Relaxed structures from a DFT study of the gas-phase reaction Hf(CH3)2Cp2 + C6H5OH → Hf(OC6H5)(CH3)2Cp + CpH; second reactant: a molecular model of a phenolic hydroxyl, surface modeled: an oxidised carbon mask, or a resist

They can include metastable forms and fragments. Learned potentials proposed many of the starting structures.

A free molecule (13 C, 16 H, 1 Hf and 1 O atoms, singlet), relaxed in ωB97X-D3(BJ):
31
pbc="F F F"
Hf 0.917 -0.164 1.099
C 0.386 -1.367 2.903
H -0.372 -2.149 2.718
H 1.261 -1.862 3.362
H -0.037 -0.681 3.661
C 2.247 1.438 1.901
H 1.717 1.943 2.731
H 3.195 1.045 2.309
H 2.507 2.219 1.164
C 0.792 -1.721 -0.845
H -0.204 -2.021 -1.175
C 1.499 -0.575 -1.292
H 1.136 0.15 -2.022
C 2.734 -0.521 -0.595
H 3.499 0.246 -0.702
C 2.787 -1.634 0.283
H 3.598 -1.863 0.975
C 1.59 -2.378 0.128
H 1.324 -3.283 0.672
O -0.731 0.731 0.561
C -1.635 0.918 -0.426
C -1.494 1.99 -1.316
H -0.654 2.678 -1.186
C -2.421 2.166 -2.344
H -2.304 3.006 -3.035
C -3.492 1.283 -2.494
H -4.216 1.425 -3.301
C -3.632 0.219 -1.6
H -4.47 -0.478 -1.706
C -2.712 0.033 -0.568
H -2.814 -0.793 0.141
